Relaxed surfaces of Hg3Hf6N4 (R-3m)

Miller indices refer to the conventional cell with roughly a = 3.2 Å, c = 66.5 Å. A slab's termination, or an adsorbate's site, needn't be the most stable one. Unless it was free, the lattice is the bulk crystal's, which may come from another functional.

A (0001) slab (6 Hf, 3 Hg and 4 N atoms), relaxed in r2SCAN:
13
Lattice="3.2256 0 0 -1.6128 2.7935 0 0 0 34.7181" pbc="T T F"
Hg 0 0 7.514
Hf 1.613 0.931 9.855
N 0 1.862 11.132
Hf 0 0 12.423
N 1.613 0.931 13.717
Hf 0 1.862 14.98
Hg 0 0 17.359
Hf 1.613 0.931 19.738
N 0 1.862 21.001
Hf 0 0 22.295
N 1.613 0.931 23.586
Hf 0 1.862 24.863
Hg 0 0 27.204
